Relaxed crystal structures

GeSi7O16 (P3121), relaxed in HSE06:
{"group": "P3_121", "cell": {"a": 9.987, "c": 10.967}, "sites": [["Ge", "3a", 0.2383, 0, "1/3"], ["Si", "3a", 0.7393, 0, "1/3"], ["Si", "3b", 0.2393, 0, "5/6"], ["Si", "3b", 0.7315, 0, "5/6"], ["Si", "6c", 0.2353, 0.5018, 0.3364], ["Si", "6c", 0.2384, 0.5007, 0.8372], ["O", "6c", 0.0647, 0.8571, 0.2757], ["O", "6c", 0.0731, 0.3757, 0.7808], ["O", "6c", 0.0802, 0.3726, 0.2696], ["O", "6c", 0.0812, 0.873, 0.7687], ["O", "6c", 0.1267, 0.7073, 0.6036], ["O", "6c", 0.1362, 0.7091, 0.1089], ["O", "6c", 0.2056, 0.6314, 0.3985], ["O", "6c", 0.2134, 0.6312, 0.9015]]}
